Relaxed surfaces of HfAu3 (Pmmn)

Miller indices refer to the conventional cell with roughly a = 4.8 Å, b = 6.0 Å, c = 4.9 Å. A slab's termination, or an adsorbate's site, needn't be the most stable one. Unless it was free, the lattice is the bulk crystal's, which may come from another functional.

A (100) slab (12 Au and 4 Hf atoms), relaxed in RPBE:
16
Lattice="4.9924 0 0 0 6.1602 0 0 0 22.3468" pbc="T T F"
Au 4.249 1.54 7.397
Au 1.729 3.124 7.369
Au 1.729 6.116 7.369
Hf 4.264 4.62 7.69
Hf 0.816 1.54 9.738
Au 3.309 3.096 9.964
Au 3.309 6.144 9.964
Au 0.759 4.62 10.054
Au 4.233 1.54 12.292
Au 1.683 0.016 12.383
Au 1.683 3.064 12.383
Hf 4.176 4.62 12.609
Hf 0.729 1.54 14.656
Au 0.743 4.62 14.95
Au 3.263 0.044 14.977
Au 3.263 3.036 14.977

A (100) slab with O added as an adsorbate (24 Au, 8 Hf and 1 O atoms), relaxed in RPBE with the first 16 atoms held:
33
Lattice="4.9924 6.1602 0 -4.9924 6.1602 0 0 0 22.3468" pbc="T T F"
Au -0.743 1.54 6.147
Au 1.729 3.124 6.119
Au -3.263 6.116 6.119
Au 1.729 6.116 6.119
Au -0.743 7.7 6.147
Au 1.729 9.284 6.119
Hf -0.729 4.62 6.44
Hf -0.729 10.78 6.44
Hf 0.816 1.54 8.488
Hf 0.816 7.7 8.488
Au -1.683 3.096 8.714
Au -1.683 6.144 8.714
Au 3.309 6.144 8.714
Au -1.683 9.256 8.714
Au 0.759 4.62 8.804
Au 0.759 10.78 8.804
Au -0.749 1.541 11.016
Au -0.756 7.7 11.037
Au 1.7 6.177 11.105
Au 1.7 9.224 11.106
Au 1.673 3.039 11.164
Au -3.32 6.201 11.163
Hf -0.807 4.617 11.315
Hf -0.807 10.782 11.315
Hf 0.825 7.703 13.342
Au -1.617 6.099 13.601
Au -1.613 9.303 13.603
Hf 0.821 1.543 13.704
Au -1.691 3.039 13.714
Au 0.803 4.635 13.656
Au 3.302 6.207 13.712
Au 0.802 10.773 13.659
O -3.17 7.714 15.23
